Relaxed crystal structures

MnCo3N (Pm-3m), relaxed in PBE:
{"group": "Pm-3m", "cell": {"a": 3.759}, "sites": [["Mn", "1a", 0, 0, 0], ["Co", "3c", 0, 0.5, 0.5], ["N", "1b", 0.5, 0.5, 0.5]]}
